Relaxed structures from a DFT study of a Ga vacancy near the interface of Al2O3 on GaN(0001)

They can include metastable forms and reference structures, such as a clean host or a free molecule. Learned potentials proposed many of the starting structures, and made any amorphous part.

A periodic cell (Al52Ga74H4N75O79, charge -1), relaxed in r2SCAN:
284
Lattice="11.4785 0 0 -0.4415 11.47 0 -0.3313 -0.3754 23.6772" pbc="T T T"
N 7.866 5.5 0.036
N 0.797 10.097 0.036
N 8.742 2.459 0.1
N 2.528 4.006 0.086
N 10.956 4.79 0.108
N 6.969 8.559 0.147
N 6.538 0.179 0.222
N 0.336 1.692 0.184
N 4.755 6.267 0.151
N 1.687 7.069 0.241
N 3.912 9.373 0.189
N 10.052 7.838 0.284
N 9.155 10.894 0.277
Ga 5.158 1.49 0.672
Ga 2.158 2.197 0.697
Ga 7.356 3.741 0.666
Ga 4.314 4.477 0.745
Ga 2.547 10.63 0.741
Ga 8.296 0.738 0.838
Ga 10.473 3.017 0.754
Ga 1.223 5.249 0.785
Ga 9.579 6.008 0.787
Ga 6.555 6.754 0.762
Ga 3.488 7.576 0.799
Ga 0.346 8.366 0.825
Ga 5.675 9.835 0.819
Ga 10.965 11.344 0.79
Ga 8.687 9.087 0.873
N 5.171 1.458 2.66
N 2.099 2.217 2.666
N 10.485 2.986 2.705
N 7.379 3.742 2.663
N 4.296 4.505 2.705
N 1.216 5.277 2.724
N 9.596 6.027 2.734
N 6.516 6.802 2.719
N 3.429 7.576 2.737
N 2.526 10.636 2.71
N 10.94 11.39 2.738
N 8.267 0.708 2.765
N 0.343 8.347 2.762
N 8.706 9.106 2.795
N 5.637 9.873 2.752
Ga 3.419 0.956 3.333
Ga 0.338 1.722 3.344
Ga 5.624 3.232 3.333
Ga 7.822 5.513 3.349
Ga 6.488 0.201 3.366
Ga 8.707 2.502 3.359
Ga 2.537 3.995 3.351
Ga 10.929 4.766 3.367
Ga 4.75 6.287 3.355
Ga 1.667 7.054 3.374
Ga 10.039 7.813 3.366
Ga 6.936 8.582 3.397
Ga 3.86 9.367 3.357
Ga 0.78 10.127 3.397
Ga 9.154 10.901 3.377
N 6.477 0.203 5.314
N 3.397 0.965 5.292
N 0.32 1.731 5.304
N 8.704 2.494 5.311
N 5.61 3.245 5.291
N 2.518 4.005 5.303
N 10.918 4.773 5.307
N 7.811 5.535 5.292
N 4.731 6.312 5.302
N 1.647 7.054 5.313
N 10.021 7.822 5.307
N 6.927 8.61 5.334
N 3.844 9.377 5.306
N 9.138 10.91 5.324
N 0.752 10.127 5.364
Ga 11.33 -0.034 5.93
Ga 4.285 4.528 5.937
Ga 9.574 6.033 5.948
Ga 0.304 8.293 5.937
Ga 2.549 10.659 5.933
Ga 8.239 0.713 5.957
Ga 5.155 1.476 5.961
Ga 2.083 2.235 5.971
Ga 10.466 3.004 5.962
Ga 7.369 3.764 5.956
Ga 1.197 5.277 5.981
Ga 6.5 6.815 5.955
Ga 3.407 7.589 5.958
Ga 8.706 9.109 5.953
Ga 5.602 9.89 5.977
N 11.334 -0.039 7.933
N 8.222 0.709 7.905
N 5.113 1.48 7.905
N 2.067 2.238 7.925
N 10.459 2.995 7.91
N 7.36 3.765 7.897
N 4.273 4.55 7.874
N 1.174 5.287 7.921
N 9.566 6.028 7.868
N 6.508 6.842 7.888
N 3.393 7.619 7.883
N 0.294 8.307 7.902
N 8.71 9.128 7.875
N 5.569 9.916 7.923
N 2.499 10.666 7.917
Ga 0.725 10.095 8.184
Ga 8.685 2.491 8.541
Ga 5.583 3.268 8.527
Ga 4.728 6.347 8.513
Ga 6.938 8.642 8.526
Ga 9.096 10.896 8.537
Ga 6.442 0.237 8.584
Ga 3.37 0.971 8.627
Ga 0.309 1.761 8.577
Ga 2.526 4.039 8.567
Ga 10.875 4.8 8.576
Ga 7.815 5.558 8.571
Ga 1.654 7.074 8.645
Ga 9.993 7.795 8.606
Ga 3.807 9.375 8.595
N 4.779 6.374 10.42
N 9.846 7.739 10.434
N 6.918 8.723 10.441
N 6.392 0.295 10.542
N 8.686 2.479 10.475
N 5.569 3.271 10.451
N 2.557 4.007 10.512
N 10.852 4.791 10.536
N 7.777 5.522 10.517
N 1.759 7.001 10.498
N 3.738 9.429 10.536
N 9.116 10.93 10.479
N 3.317 0.932 10.575
N 0.283 1.752 10.551
Ga 11.289 -0.035 11.04
Ga 1.185 5.335 11.034
Ga 10.411 3.025 11.124
Ga 7.336 3.748 11.056
Ga 4.331 4.621 11.068
Ga 6.511 6.897 11.053
Ga 3.397 7.595 11.136
Ga 8.775 9.101 11.058
Ga 5.562 9.935 11.055
Ga 8.195 0.71 11.173
Ga 5.04 1.576 11.229
Ga 2.069 2.273 11.189
Ga 9.53 6.097 11.242
Ga 2.468 10.64 11.402
N 0.608 10.156 11.579
H 8.288 0.621 12.703
O 6.645 7.356 12.828
O 7.302 3.356 12.885
O 4.799 4.823 12.897
O 1.1 5.043 12.866
O 3.908 7.483 12.926
O 9.104 8.975 12.9
O 5.432 9.921 12.889
O 4.65 2.098 13.014
O 1.817 2.47 13.027
O 0.063 10.617 13.004
O 10.383 3.017 13.056
O 9.053 6.102 13.133
O 2.737 10.951 13.233
Al 8.199 7.656 13.655
O 0.292 7.877 13.724
Al 5.626 3.396 13.767
Al 0.509 3.591 13.8
Al 5.363 8.289 13.808
Al 8.739 2.901 13.873
Al 10.616 9.139 13.938
Al 4.033 6.037 13.968
Al 0.872 6.345 14.041
Al 4.324 10.761 13.974
Al 1.77 -0.186 14.414
Al 2.969 2.497 14.413
O 8.677 1.325 14.739
O 2.469 6.129 14.85
O -0.302 5.173 14.862
Al 9.332 5.708 14.915
O 7.011 8.586 14.859
O 5.54 0.467 14.988
O 0.391 0.884 14.97
O 4.16 3.746 15.019
O 4.346 9.339 15.012
O 5.144 6.816 15.069
O 9.505 7.57 15.138
O 9.565 10.218 15.14
O 8.973 3.984 15.199
Al 10.179 0.491 15.329
O 3.026 0.943 15.318
O 6.643 2.961 15.251
O 1.413 3.194 15.356
O 1.034 9.961 15.481
Al 7.045 1.155 15.572
O 7.529 5.886 15.736
Al 8.065 9.592 15.894
Al 6.54 7.303 16.145
Al 7.482 4.178 16.336
Al 4.504 0.858 16.498
O 7.336 11.059 16.495
Al 0.711 1.945 16.559
Al -0.163 4.978 16.637
Al 2.419 6.438 16.583
Al 4.077 9.112 16.687
O 10.422 1.332 16.84
Al 4.391 3.99 16.759
O 2.599 8.16 16.941
O 9.748 5.785 17
O 0.781 6.329 17.044
Al 9.64 7.572 17.022
Al 1.071 9.187 16.972
O 8.01 8.301 17.128
O 6.188 1.374 17.193
O 3.899 2.395 17.316
O 5.964 4.494 17.434
O 5.35 8.019 17.374
O 10.847 8.84 17.425
O 3.978 10.737 17.446
O -0.051 3.466 17.519
O 3.294 5.212 17.498
O 8.55 3.753 17.798
Al 7.215 0.305 18.032
Al 9.665 2.413 17.991
O 1.565 1.368 18.081
O 1.628 9.861 18.572
O 8.554 1.141 18.713
Al 9.088 5.31 18.702
Al 3.327 2.317 18.969
O 9.732 7.212 19.022
Al 5.097 7.656 19.084
Al 10.301 9.258 19.1
Al 1.554 -0.011 19.218
Al 5.917 4.623 19.245
O 5.94 10.757 19.215
Al 4.11 10.647 19.343
O -0.598 10.984 19.294
Al 0.327 3.433 19.399
O 2.142 3.653 19.361
Al 2.953 5.298 19.399
O 8.718 10.09 19.371
O 10.607 2.144 19.522
O 10.727 4.922 19.487
O 4.677 6.002 19.499
O 1.715 6.628 19.527
O 3.789 8.8 19.465
O 3.425 0.61 19.617
Al 9.89 0.462 19.67
O 4.814 3.269 19.711
O 7.569 5.19 19.722
Al 1.98 8.427 19.689
Al -0.159 6.644 19.808
Al 7.141 9.654 19.849
O 6.53 8.062 19.95
O 0.14 8.487 20.097
O 1.585 -0.26 21.152
O 0.55 3.593 21.329
O 3.061 5.109 21.322
O 4.004 10.631 21.332
O 9.331 0.617 21.404
O 6.735 2.066 21.352
O 5.834 4.76 21.54
O 2.057 8.666 21.499
O 3.415 2.276 21.578
Al 5.247 2.929 21.566
O 8.974 3.841 21.583
O 10.807 6.311 21.561
O 7.249 9.752 21.626
Al 3.182 0.456 21.676
Al 7.626 5.126 21.654
O 8.042 6.915 21.736
O 10.042 9.263 21.749
O 4.848 7.646 21.759
Al 0.484 9.599 21.758
Al 8.357 2.12 21.886
Al 2.245 3.625 21.878
Al 10.621 4.512 21.893
Al 6.649 8.064 21.887
Al 4.499 5.893 21.957
Al 3.69 9.013 22.01
Al 9.653 7.523 22.131
Al 8.77 10.47 22.133
H -0.012 1.294 22.839
H 6.235 -0.221 22.877
H 1.346 6.724 22.898
N 5.262 2.869 23.65
N 3.095 0.512 23.657

A periodic cell (Al52Ga74H4N75O79, charge -1), relaxed in r2SCAN:
284
Lattice="11.4785 0 0 -0.4415 11.47 0 -0.3313 -0.3754 23.6772" pbc="T T T"
N 7.863 5.505 0.04
N 0.792 10.099 0.03
N 8.742 2.465 0.101
N 2.526 4.012 0.087
N 10.953 4.798 0.112
N 4.751 6.27 0.149
N 6.965 8.562 0.146
N 6.538 0.186 0.217
N 0.335 1.701 0.177
N 1.684 7.074 0.241
N 3.907 9.376 0.179
N 10.047 7.84 0.289
N 9.149 10.893 0.279
Ga 5.156 1.494 0.669
Ga 2.158 2.201 0.698
Ga 7.356 3.745 0.668
Ga 4.311 4.482 0.748
Ga 2.545 10.637 0.733
Ga 8.298 0.745 0.839
Ga 10.474 3.024 0.758
Ga 1.222 5.255 0.792
Ga 9.579 6.014 0.799
Ga 6.552 6.759 0.763
Ga 3.486 7.581 0.799
Ga 0.343 8.371 0.827
Ga 5.671 9.842 0.811
Ga 10.963 11.352 0.781
Ga 8.685 9.089 0.882
N 5.184 1.473 2.653
N 2.109 2.23 2.661
N 10.499 3.002 2.708
N 7.393 3.756 2.667
N 4.305 4.516 2.705
N 1.225 5.289 2.731
N 6.527 6.812 2.722
N 3.438 7.586 2.733
N 5.649 9.886 2.745
N 2.541 10.653 2.691
N 10.95 11.408 2.723
N 8.283 0.724 2.764
N 9.611 6.044 2.752
N 0.353 8.358 2.762
N 8.722 9.116 2.807
Ga 3.43 0.969 3.334
Ga 5.637 3.245 3.333
Ga 6.503 0.217 3.358
Ga 0.352 1.733 3.351
Ga 8.726 2.517 3.366
Ga 2.546 4.004 3.358
Ga 10.944 4.775 3.381
Ga 7.836 5.525 3.352
Ga 4.758 6.298 3.353
Ga 1.678 7.068 3.379
Ga 10.06 7.832 3.387
Ga 6.946 8.595 3.392
Ga 3.867 9.384 3.351
Ga 0.796 10.15 3.381
Ga 9.175 10.92 3.378
N 6.51 0.229 5.302
N 3.421 0.99 5.283
N 0.344 1.747 5.301
N 8.738 2.519 5.319
N 5.639 3.271 5.289
N 2.534 4.026 5.309
N 10.94 4.789 5.33
N 7.844 5.556 5.303
N 4.756 6.325 5.298
N 1.671 7.076 5.317
N 6.95 8.626 5.335
N 3.861 9.395 5.289
N 0.785 10.163 5.316
N 9.174 10.935 5.322
N 10.061 7.854 5.356
Ga 4.303 4.542 5.939
Ga 9.604 6.044 5.939
Ga 6.518 6.827 5.949
Ga 0.387 8.378 5.945
Ga 8.718 9.159 5.921
Ga 5.613 9.92 5.945
Ga 11.387 -0.027 5.973
Ga 8.276 0.736 5.955
Ga 5.177 1.496 5.952
Ga 2.1 2.248 5.984
Ga 10.507 3.008 5.994
Ga 7.398 3.779 5.959
Ga 1.223 5.302 6
Ga 3.435 7.61 5.951
Ga 2.555 10.682 5.955
N -0.095 -0.016 7.899
N 8.277 0.737 7.902
N 5.17 1.514 7.888
N 2.09 2.256 7.934
N 10.508 3.025 7.948
N 7.411 3.806 7.901
N 4.296 4.564 7.875
N 1.2 5.311 7.943
N 9.605 6.088 7.928
N 6.535 6.852 7.884
N 3.427 7.632 7.874
N 0.381 8.389 7.906
N 8.736 9.169 7.914
N 5.615 9.944 7.881
N 2.555 10.695 7.873
Ga 10.092 7.888 8.22
Ga 5.623 3.295 8.517
Ga 4.744 6.356 8.512
Ga 6.922 8.659 8.475
Ga 3.837 9.413 8.544
Ga 6.495 0.262 8.552
Ga 3.413 0.983 8.603
Ga 8.73 2.519 8.551
Ga 2.549 4.039 8.584
Ga 10.919 4.815 8.625
Ga 7.835 5.584 8.59
Ga 0.808 10.189 8.616
Ga 9.2 10.982 8.554
Ga 0.347 1.728 8.651
Ga 1.688 7.103 8.652
N 5.636 3.321 10.434
N 4.807 6.373 10.42
N 6.919 8.718 10.394
N 0.847 10.279 10.444
N 6.48 0.305 10.495
N 3.425 1.001 10.544
N 8.729 2.516 10.484
N 2.582 4.009 10.537
N 7.846 5.585 10.537
N 1.784 7 10.506
N 3.84 9.423 10.478
N 9.202 10.966 10.502
N 0.318 1.731 10.63
N 10.854 4.845 10.589
Ga 8.664 9.219 10.914
Ga 5.585 9.98 11.033
Ga 7.384 3.779 11.07
Ga 4.356 4.618 11.07
Ga 1.224 5.337 11.06
Ga 6.521 6.905 11.06
Ga 3.426 7.628 11.104
Ga 8.262 0.741 11.167
Ga 5.139 1.59 11.174
Ga 2.113 2.254 11.217
Ga 10.469 3.008 11.152
Ga 2.492 10.654 11.187
Ga -0.464 11.276 11.251
N 9.92 7.917 11.416
Ga 9.526 6.026 11.459
H 8.3 0.617 12.695
O 6.694 7.415 12.811
O 9.354 8.667 12.752
O 7.323 3.395 12.895
O 4.783 4.793 12.919
O 1.077 5.023 12.885
O 3.946 7.505 12.891
O 5.418 9.975 12.867
O 4.822 1.98 12.954
O 1.832 2.459 13.089
O 10.367 3.022 13.09
O -0.166 10.786 13.073
O 2.619 10.914 13.097
O 8.958 5.94 13.268
Al 8.235 7.564 13.717
Al 5.618 3.339 13.752
Al 0.479 3.581 13.827
O 0.298 7.846 13.777
Al 5.372 8.345 13.786
Al 8.721 2.902 13.903
Al 4.046 6.071 13.932
Al 4.223 10.823 13.895
Al 10.859 9.289 14.025
Al 0.861 6.311 14.071
Al 1.64 -0.143 14.281
Al 2.844 2.498 14.565
O 8.64 1.298 14.723
O 2.49 6.104 14.83
O 7.024 8.584 14.843
O -0.319 5.135 14.884
O 5.498 0.434 14.997
O 4.143 3.648 15.029
Al 9.3 5.638 15.036
O 5.152 6.846 15.037
O 4.296 9.376 14.953
O 0.357 0.938 15.055
O 9.484 10.185 15.07
O 6.629 2.933 15.245
O 9.444 7.487 15.187
Al 10.138 0.472 15.311
O 2.989 0.862 15.275
O 8.96 3.913 15.29
O 0.799 9.928 15.336
O 1.367 3.21 15.432
Al 7.008 1.126 15.555
O 7.486 5.839 15.816
Al 8.038 9.582 15.912
Al 6.523 7.293 16.147
Al 7.435 4.121 16.379
Al 4.475 0.827 16.484
O 7.307 11.047 16.506
Al 0.616 1.928 16.617
Al 2.419 6.442 16.557
Al 4.054 9.117 16.631
Al -0.149 4.943 16.653
Al 4.36 3.951 16.763
O 2.544 8.193 16.83
O 10.332 1.284 16.869
Al 1.005 9.195 16.886
O 9.751 5.746 17.023
O 0.785 6.309 17.024
Al 9.595 7.541 17.04
O 7.964 8.286 17.141
O 6.153 1.364 17.187
O 3.84 2.357 17.311
O 5.302 8.013 17.349
O 10.797 8.833 17.396
O 3.946 10.719 17.433
O -0.113 3.435 17.547
O 5.922 4.438 17.455
O 3.281 5.208 17.481
O 8.501 3.734 17.849
Al 7.179 0.302 18.034
Al 9.607 2.39 18.018
O 1.507 1.36 18.103
O 1.572 9.852 18.502
Al 9.065 5.283 18.719
O 8.498 1.129 18.755
Al 3.306 2.308 18.984
O 9.711 7.2 19.012
Al 5.065 7.654 19.067
Al 10.278 9.253 19.085
Al 1.524 -0.03 19.213
O 5.908 10.741 19.207
Al 5.891 4.614 19.259
Al 4.086 10.633 19.328
O -0.628 10.972 19.301
Al 0.297 3.409 19.419
O 2.115 3.65 19.35
Al 2.927 5.294 19.389
O 3.744 8.792 19.433
O 8.693 10.076 19.359
O 10.565 2.129 19.544
O 10.709 4.912 19.505
O 4.651 5.998 19.488
O 1.69 6.626 19.506
O 3.398 0.592 19.603
Al 9.856 0.443 19.679
O 4.79 3.255 19.716
O 7.542 5.195 19.731
Al 1.941 8.43 19.659
Al -0.181 6.638 19.809
Al 7.116 9.646 19.841
O 6.497 8.058 19.939
O 0.115 8.483 20.078
O 1.571 -0.275 21.14
O 0.534 3.581 21.336
O 3.04 5.108 21.314
O 3.984 10.619 21.317
O 9.31 0.604 21.413
O 6.725 2.068 21.355
O 5.814 4.758 21.535
O 2.035 8.659 21.478
O 3.393 2.269 21.566
Al 5.233 2.924 21.573
O 8.961 3.845 21.585
O 10.795 6.315 21.562
O 7.233 9.745 21.617
Al 3.166 0.447 21.668
Al 7.61 5.127 21.658
O 8.027 6.918 21.733
O 10.028 9.257 21.748
O 4.829 7.643 21.751
Al 0.466 9.593 21.757
Al 8.348 2.118 21.886
Al 2.231 3.624 21.882
Al 10.609 4.514 21.896
Al 6.63 8.061 21.885
Al 4.479 5.891 21.956
Al 3.666 9.006 22.002
Al 9.637 7.521 22.137
Al 8.752 10.46 22.138
H -0.015 1.311 22.833
H 6.24 -0.212 22.873
H 1.342 6.726 22.898
N 3.092 0.517 23.646
N 5.257 2.874 23.647

A periodic cell (Al52Ga74H4N75O79, charge -1), relaxed in r2SCAN:
284
Lattice="11.4785 0 0 -0.4415 11.47 0 -0.3313 -0.3754 23.6772" pbc="T T T"
N 7.86 5.495 0.034
N 0.791 10.089 0.028
N 8.74 2.455 0.1
N 2.525 4.004 0.085
N 10.953 4.787 0.109
N 6.963 8.553 0.141
N 6.538 0.175 0.219
N 0.336 1.688 0.177
N 4.749 6.262 0.153
N 1.685 7.063 0.239
N 3.906 9.367 0.181
N 10.045 7.831 0.282
N 9.149 10.885 0.275
Ga 5.158 1.483 0.669
Ga 2.157 2.192 0.698
Ga 7.355 3.735 0.667
Ga 4.312 4.471 0.747
Ga 2.543 10.626 0.735
Ga 8.299 0.733 0.84
Ga 10.474 3.011 0.754
Ga 1.221 5.246 0.791
Ga 9.577 6.003 0.792
Ga 6.553 6.75 0.762
Ga 3.484 7.572 0.804
Ga 0.342 8.358 0.82
Ga 5.671 9.83 0.814
Ga 10.963 11.339 0.783
Ga 8.684 9.08 0.875
N 5.188 1.452 2.656
N 2.114 2.211 2.663
N 10.503 2.98 2.705
N 7.397 3.736 2.665
N 4.31 4.499 2.706
N 1.229 5.273 2.731
N 9.614 6.022 2.74
N 6.531 6.795 2.719
N 3.44 7.57 2.74
N 5.653 9.866 2.748
N 2.543 10.632 2.697
N 10.955 11.385 2.724
N 8.288 0.702 2.765
N 0.357 8.34 2.753
N 8.725 9.098 2.796
Ga 3.434 0.948 3.334
Ga 0.355 1.709 3.348
Ga 5.642 3.226 3.33
Ga 6.51 0.195 3.362
Ga 8.729 2.494 3.362
Ga 2.55 3.987 3.353
Ga 10.944 4.757 3.374
Ga 7.841 5.508 3.35
Ga 4.765 6.282 3.352
Ga 1.676 7.054 3.382
Ga 10.062 7.811 3.377
Ga 6.957 8.577 3.395
Ga 3.874 9.366 3.356
Ga 0.797 10.123 3.389
Ga 9.18 10.894 3.382
N 6.521 0.198 5.309
N 3.429 0.959 5.289
N 0.353 1.714 5.301
N 8.744 2.486 5.316
N 5.645 3.242 5.289
N 2.545 4 5.308
N 10.947 4.76 5.32
N 7.849 5.531 5.298
N 4.764 6.305 5.301
N 1.669 7.058 5.325
N 10.067 7.821 5.322
N 6.969 8.602 5.334
N 3.876 9.372 5.3
N 0.79 10.124 5.328
N 9.186 10.899 5.324
Ga 5.19 1.465 5.947
Ga 7.411 3.754 5.948
Ga 4.315 4.518 5.929
Ga 9.616 6.034 5.949
Ga 6.535 6.81 5.948
Ga 3.438 7.587 5.941
Ga 11.392 -0.063 5.971
Ga 8.293 0.697 5.957
Ga 2.108 2.22 5.972
Ga 10.513 2.979 5.976
Ga 1.226 5.276 5.978
Ga 0.349 8.337 5.973
Ga 8.75 9.109 5.957
Ga 5.639 9.884 5.955
Ga 2.558 10.648 5.953
N -0.078 -0.06 7.912
N 8.299 0.691 7.907
N 5.182 1.478 7.891
N 2.101 2.229 7.93
N 10.523 2.972 7.933
N 7.418 3.762 7.893
N 4.311 4.54 7.872
N 1.215 5.281 7.934
N 9.613 6.029 7.884
N 6.549 6.836 7.888
N 3.439 7.606 7.877
N 0.354 8.34 7.921
N 8.771 9.119 7.894
N 5.643 9.903 7.899
N 2.562 10.661 7.886
Ga 8.742 2.475 8.537
Ga 5.638 3.264 8.503
Ga 4.77 6.334 8.493
Ga 6.995 8.639 8.512
Ga 3.87 9.39 8.537
Ga 6.518 0.226 8.551
Ga 3.425 0.959 8.585
Ga 0.356 1.691 8.631
Ga 2.564 4.014 8.556
Ga 10.911 4.773 8.575
Ga 7.855 5.553 8.556
Ga 1.683 7.085 8.578
Ga 10.072 7.804 8.57
Ga 0.806 10.123 8.572
Ga 9.206 10.898 8.567
N 5.635 3.295 10.425
N 4.8 6.36 10.415
N 9.865 7.706 10.44
N 6.996 8.699 10.441
N 0.883 10.3 10.44
N 6.5 0.279 10.499
N 3.422 0.994 10.538
N 8.74 2.477 10.473
N 2.591 4.016 10.52
N 10.875 4.765 10.55
N 7.806 5.545 10.514
N 1.822 6.968 10.473
N 3.871 9.415 10.483
N 9.228 10.912 10.515
N 0.349 1.684 10.623
Ga 1.198 5.294 11.042
Ga 10.472 2.96 11.145
Ga 7.396 3.742 11.058
Ga 4.374 4.598 11.071
Ga 6.537 6.905 11.074
Ga 3.47 7.636 11.111
Ga 8.816 9.132 11.099
Ga 5.649 9.95 11.056
Ga 8.296 0.69 11.167
Ga 5.167 1.56 11.17
Ga 2.119 2.253 11.226
Ga 2.549 10.655 11.214
Ga 9.553 6.048 11.294
Ga -0.492 11.273 11.283
H 8.327 0.645 12.701
O 6.636 7.398 12.84
O 4.837 1.964 12.937
O 7.322 3.397 12.885
O 4.766 4.792 12.915
O 1.066 5.072 12.864
O 3.904 7.502 12.896
O 9.107 8.992 12.926
O 5.379 9.977 12.876
O 1.831 2.511 13.076
O 10.375 3.023 13.077
O 9.029 6.107 13.133
O -0.197 10.785 13.082
O 2.601 10.915 13.095
O 0.197 7.888 13.621
Al 5.609 3.335 13.747
Al 8.202 7.689 13.685
Al 0.469 3.632 13.818
Al 5.331 8.353 13.809
Al 8.722 2.893 13.886
Al 4.013 6.062 13.938
Al 4.204 10.846 13.913
Al 0.818 6.388 14.029
Al 10.656 9.276 13.976
Al 1.607 -0.192 14.31
Al 2.808 2.5 14.579
O 8.636 1.318 14.75
O 2.438 6.149 14.81
O -0.336 5.185 14.851
Al 9.285 5.702 14.926
O 6.961 8.616 14.874
O 5.494 0.45 15.008
O 4.119 3.655 15.014
O 4.249 9.391 14.959
O 0.358 0.924 15.087
O 5.098 6.85 15.054
O 6.622 2.953 15.24
O 8.951 3.978 15.215
O 9.443 7.537 15.161
O 9.486 10.22 15.211
O 2.986 0.858 15.26
O 0.815 9.889 15.348
Al 10.132 0.489 15.357
O 1.334 3.225 15.418
Al 6.997 1.147 15.578
O 7.474 5.875 15.732
Al 7.992 9.612 15.941
Al 6.498 7.305 16.137
Al 7.44 4.17 16.335
Al 4.462 0.838 16.489
Al 2.392 6.452 16.549
O 7.263 11.075 16.535
Al 0.599 1.954 16.63
Al -0.197 4.979 16.633
Al 4.033 9.127 16.642
Al 4.352 3.968 16.751
O 10.32 1.33 16.887
O 2.536 8.192 16.863
Al 0.992 9.195 16.905
O 9.715 5.78 17.011
O 0.752 6.337 17.002
Al 9.581 7.568 17.023
O 7.945 8.287 17.142
O 6.126 1.4 17.201
O 3.814 2.375 17.295
O 5.292 8.029 17.349
O 5.918 4.477 17.424
O 10.791 8.834 17.42
O 3.937 10.732 17.439
O -0.116 3.475 17.538
O 3.26 5.216 17.462
O 8.491 3.764 17.809
Al 9.581 2.42 18.034
Al 7.146 0.339 18.059
O 1.495 1.381 18.115
O 1.567 9.865 18.515
Al 9.053 5.317 18.711
O 8.478 1.159 18.77
Al 3.29 2.317 18.974
O 9.693 7.21 19.029
Al 5.057 7.661 19.064
Al 10.263 9.258 19.099
Al 1.513 -0.019 19.221
Al 5.884 4.622 19.237
O 5.892 10.76 19.224
O 2.109 3.663 19.345
Al 4.07 10.64 19.336
O -0.639 10.983 19.305
Al 0.29 3.429 19.409
Al 2.919 5.304 19.383
O 3.739 8.798 19.437
O 8.678 10.094 19.354
O 10.554 2.15 19.541
O 10.693 4.924 19.498
O 4.643 6.001 19.471
O 1.679 6.631 19.497
O 3.387 0.603 19.603
Al 9.846 0.458 19.674
O 4.787 3.26 19.697
O 7.532 5.193 19.723
Al 1.935 8.435 19.659
Al -0.192 6.646 19.809
Al 7.103 9.658 19.841
O 6.489 8.067 19.935
O 0.111 8.489 20.082
O 1.563 -0.271 21.145
O 6.721 2.071 21.349
O 0.532 3.59 21.328
O 3.035 5.114 21.311
O 3.972 10.621 21.319
O 9.307 0.607 21.411
O 5.805 4.757 21.533
O 2.031 8.657 21.478
O 3.392 2.274 21.565
Al 5.229 2.926 21.564
O 8.955 3.844 21.583
O 10.792 6.314 21.563
O 7.227 9.746 21.618
Al 3.159 0.451 21.672
Al 7.601 5.122 21.654
O 8.019 6.912 21.727
O 4.824 7.64 21.748
O 10.019 9.255 21.741
Al 0.463 9.59 21.756
Al 8.343 2.118 21.885
Al 2.227 3.628 21.879
Al 10.604 4.513 21.895
Al 6.626 8.059 21.88
Al 4.473 5.889 21.962
Al 3.662 9.004 22.002
Al 9.63 7.517 22.131
Al 8.748 10.461 22.134
H -0.012 1.294 22.833
H 6.239 -0.227 22.875
H 1.348 6.714 22.896
N 3.091 0.509 23.649
N 5.257 2.864 23.647
